Relaxed crystal structures

SnGeO4 (Cmmm), relaxed in r2SCANh:
{"group": "Cmmm", "cell": {"a": 6.404, "b": 6.52, "c": 3.031}, "sites": [["Sn", "2a", 0, 0, 0], ["Ge", "2c", 0.5, 0, 0.5], ["O", "4h", 0.2086, 0, 0.5], ["O", "4i", 0, 0.3166, 0]]}

Hf3GeO8 (I-42m), relaxed in r2SCANh:
{"group": "I-42m", "cell": {"a": 4.975, "c": 10.414}, "sites": [["Hf", "2a", 0, 0, 0], ["Hf", "4d", 0, 0.5, 0.25], ["Ge", "2b", 0, 0, 0.5], ["O", "8i", 0.1966, 0.1966, 0.1598], ["O", "8i", 0.2143, 0.2143, 0.4113]]}

HfGeO4 (I41/a), relaxed in r2SCANh:
{"group": "I4_1/a", "origin": 2, "cell": {"a": 4.844, "c": 10.491}, "sites": [["Hf", "4a", 0, 0.25, 0.125], ["Ge", "4b", 0, 0.25, 0.625], ["O", "16f", 0.1718, 0.0179, 0.2933]]}

ZrGeO4 (I41/a), relaxed in r2SCANh:
{"group": "I4_1/a", "origin": 2, "cell": {"a": 4.86, "c": 10.561}, "sites": [["Zr", "4a", 0, 0.25, 0.125], ["Ge", "4b", 0, 0.25, 0.625], ["O", "16f", 0.1715, 0.0164, 0.2935]]}

SnGeO4 (P-421m), relaxed in r2SCANh:
{"group": "P-42_1m", "cell": {"a": 4.566, "c": 6.061}, "sites": [["Sn", "2c", 0, 0.5, 0.1313], ["Ge", "2c", 0, 0.5, 0.618], ["O", "4e", 0.3134, 0.8134, 0.1419], ["O", "4e", 0.2992, 0.7992, 0.6091]]}
